Relaxed structures: Cmcm La3TaO7(100) on Fm-3m CaO(100)

1 cell of La3TaO7(100) on 5 of CaO(100), with [001] along [01-3]; the film is strained by +0.7% and −2.2% in the plane and +0.8% along its normal. The learned potential PET-MAD placed the film on the substrate, for up to three pairs of terminations. DFT then relaxed up to 6 Å on each side of the interface, with the rest of the substrate held and the rest of the film rigid, and the same atoms of each slab alone.

The interface (40 Ca, 24 La, 96 O and 8 Ta atoms), relaxed in r2SCAN+rVV10:
168
Lattice="3.3892 6.7783 0 -6.7783 3.3892 0 0 0 53.76" pbc="T T F"
Ca -1.694 1.692 6.693
O -3.39 3.386 6.724
O -0.001 3.386 6.724
Ca -5.083 5.081 6.693
Ca -1.694 5.081 6.693
Ca 1.696 5.081 6.693
O -3.39 6.775 6.724
O -0.001 6.775 6.724
O 3.389 6.775 6.724
Ca -1.694 8.47 6.693
O -1.695 1.694 9.069
Ca -6.778 3.388 9.059
Ca -3.389 3.388 9.059
Ca 0.001 3.388 9.059
O -5.085 5.084 9.069
O -1.695 5.084 9.069
O 1.694 5.084 9.069
Ca -3.389 6.777 9.059
Ca 0.001 6.777 9.059
O -1.695 8.473 9.069
O 0 0 11.451
Ca -1.695 1.695 11.451
O -3.389 3.389 11.451
O 0 3.389 11.451
Ca -5.084 5.084 11.451
Ca -1.695 5.084 11.451
Ca 1.695 5.084 11.451
O -3.389 6.778 11.451
O 0 6.778 11.451
Ca -1.695 8.473 11.451
Ca 0 0 13.848
O -1.695 1.695 13.848
Ca -3.389 3.389 13.848
Ca 0 3.389 13.848
O -5.084 5.084 13.848
O -1.695 5.084 13.848
O 1.695 5.084 13.848
Ca -3.389 6.778 13.848
Ca 0 6.778 13.848
O -1.695 8.473 13.848
O 0 0 16.244
Ca -1.695 1.695 16.244
O -3.389 3.389 16.244
O 0 3.389 16.244
Ca -5.084 5.084 16.244
Ca -1.695 5.084 16.244
Ca 1.695 5.084 16.244
O -3.389 6.778 16.244
O 0 6.778 16.244
Ca -1.695 8.473 16.244
Ca 0 0 18.641
O -1.695 1.695 18.641
Ca -3.389 3.389 18.641
Ca 0 3.389 18.641
O -5.084 5.084 18.641
O -1.695 5.084 18.641
O 1.695 5.084 18.641
Ca -3.389 6.778 18.641
Ca 0 6.778 18.641
O -1.695 8.473 18.641
O -0.008 0.008 21.033
Ca -1.668 1.702 21.032
Ca -5.066 5.074 21.023
Ca -1.737 5.084 21.04
Ca 1.73 5.081 21.021
O -3.392 6.777 21.022
O 0.007 6.784 20.997
Ca -1.726 8.482 21.014
O -3.366 3.379 21.073
O -0.017 3.392 21.058
Ca 0.002 6.814 23.205
O -5.082 5.09 23.288
O -1.659 8.43 23.301
Ca 0.086 3.348 23.368
O -1.668 5.069 23.449
O 1.627 5.137 23.353
O -1.706 1.7 23.536
Ca -3.487 3.409 23.512
Ca -3.526 6.857 23.613
Ca -3.237 10.084 23.566
La -1.49 5.418 25.801
La -1.648 1.239 25.938
O -6.423 3.591 25.983
O -3.486 6.498 25.989
O -2.909 3.678 26.581
O -0.819 7.561 26.607
O -0.377 3.04 26.843
O 1.187 5.915 27.029
La -4.914 5.041 27.552
La -3.165 8.419 27.551
O -1.385 5.375 28.206
Ta -1.747 3.426 28.272
Ta -0.014 6.803 28.298
O -2.117 1.514 28.391
O -6.121 3.557 29.14
O -4.168 6.755 29.133
O -3.293 3.912 29.333
O -1.365 7.801 29.341
O -0.593 3.252 29.758
O 0.739 6.064 29.874
La -1.015 0.966 30.593
La -2.251 5.828 30.57
La -4.56 2.734 31.052
La 1.226 4.077 31.051
O -2.701 1.802 32.138
O -0.634 5.004 32.137
O 0.347 2.073 32.208
O -3.684 4.74 32.206
O 2.3 5.98 32.208
O -2.25 7.611 32.207
O -5.414 3.161 33.606
La -1.666 3.401 33.607
Ta -5.056 5.101 33.607
La 0.025 6.792 33.607
O -4.7 7.039 33.608
Ta -3.362 8.491 33.606
O 0.347 2.073 35.006
O -3.683 4.737 35.005
O 2.302 5.98 35.007
O -2.25 7.611 35.007
O -2.703 1.802 35.077
O -0.635 5.004 35.076
La -4.561 2.735 36.161
La 1.226 4.077 36.162
La -1.171 1.04 36.681
La -2.163 5.771 36.68
O -0.295 3.045 37.835
O -6.09 3.497 37.766
O -3.042 3.768 37.837
O 1.139 5.916 37.836
O -4.023 6.699 37.766
O -1.089 7.674 37.836
O -2.025 1.467 39.234
Ta -1.666 3.406 39.235
La -5.055 5.095 39.236
O -1.311 5.345 39.236
Ta 0.027 6.796 39.235
La -3.364 8.486 39.235
O -0.294 3.042 40.634
O -3.042 3.768 40.634
O 1.139 5.917 40.635
O -1.087 7.674 40.636
O -6.092 3.497 40.705
O -4.024 6.699 40.704
La -1.172 1.04 41.789
La -2.163 5.772 41.791
La -4.48 2.693 42.279
La 1.148 4.117 42.284
O 0.336 2.066 43.386
O -3.692 4.762 43.363
O 2.312 5.993 43.371
O -2.26 7.598 43.379
O -2.673 1.788 43.507
O -0.663 5.017 43.507
O -5.414 3.165 44.732
Ta -5.053 5.105 44.712
O -4.704 7.046 44.736
Ta -3.364 8.496 44.714
La -1.654 3.392 45.086
La 0.017 6.793 45.088
O 0.44 2.126 46.185
O -3.757 4.684 46.164
O 2.302 5.89 46.17
O -2.259 7.715 46.178
O -2.967 1.935 46.483
O -0.367 4.87 46.486
La -4.773 2.853 47.077
La 1.45 3.971 47.081

The strained slab of Cmcm La3TaO7(100) alone (24 La, 56 O and 8 Ta atoms), relaxed in r2SCAN+rVV10:
88
Lattice="3.3892 6.7783 0 -6.7783 3.3892 0 0 0 34.56" pbc="T T F"
La -1.291 1.358 6.605
La -1.841 5.87 6.604
O -6.405 3.565 7.13
O -3.785 6.491 7.13
O -2.548 3.74 7.242
O 0.82 6.293 7.242
O -0.047 2.894 7.854
O -1.358 7.786 7.853
La -4.869 4.803 8.556
La -3.716 8.463 8.556
O -1.994 1.52 8.942
O -1.29 5.404 8.941
Ta -1.534 3.469 8.988
Ta -0.007 6.942 8.988
O -3.17 3.783 10.074
O 1.226 5.821 10.074
O -6.108 3.408 10.164
O -4.089 6.635 10.163
O -0.563 3.231 10.608
O -0.78 7.576 10.608
La -1.132 0.974 11.408
La -2.244 5.766 11.407
La -4.562 2.737 11.904
La 1.224 4.079 11.903
O -2.703 1.805 12.989
O -0.636 5.006 12.989
O 0.344 2.076 13.06
O -3.686 4.742 13.058
O 2.298 5.982 13.059
O -2.252 7.613 13.059
O -5.417 3.164 14.458
La -1.668 3.403 14.459
Ta -5.058 5.104 14.458
La 0.023 6.794 14.458
O -4.702 7.042 14.459
Ta -3.365 8.493 14.458
O -2.705 1.805 15.928
O 0.345 2.075 15.857
O -3.685 4.739 15.857
O -0.637 5.007 15.927
O 2.3 5.982 15.858
O -2.252 7.614 15.858
La -4.563 2.737 17.012
La 1.224 4.08 17.014
La -1.173 1.042 17.532
La -2.165 5.774 17.531
O -6.092 3.499 18.618
O -4.026 6.701 18.617
O -0.297 3.048 18.686
O -3.045 3.77 18.688
O 1.137 5.919 18.687
O -1.091 7.677 18.688
O -2.027 1.469 20.086
Ta -1.668 3.409 20.087
La -5.057 5.098 20.087
O -1.313 5.347 20.087
Ta 0.025 6.798 20.086
La -3.366 8.489 20.087
O -0.296 3.045 21.485
O -3.044 3.77 21.486
O 1.137 5.919 21.487
O -1.089 7.677 21.487
O -6.094 3.499 21.557
O -4.026 6.701 21.555
La -1.174 1.043 22.641
La -2.165 5.774 22.642
La -4.482 2.695 23.131
La 1.146 4.12 23.135
O 0.334 2.069 24.237
O -3.694 4.765 24.214
O 2.31 5.996 24.222
O -2.262 7.6 24.23
O -2.675 1.79 24.358
O -0.665 5.02 24.359
O -5.416 3.168 25.583
Ta -5.055 5.107 25.563
O -4.706 7.049 25.587
Ta -3.366 8.498 25.566
La -1.656 3.394 25.937
La 0.015 6.796 25.939
O 0.438 2.129 27.036
O -3.759 4.687 27.016
O 2.3 5.892 27.021
O -2.261 7.718 27.03
O -2.969 1.938 27.335
O -0.369 4.872 27.337
La -4.775 2.856 27.928
La 1.448 3.973 27.933
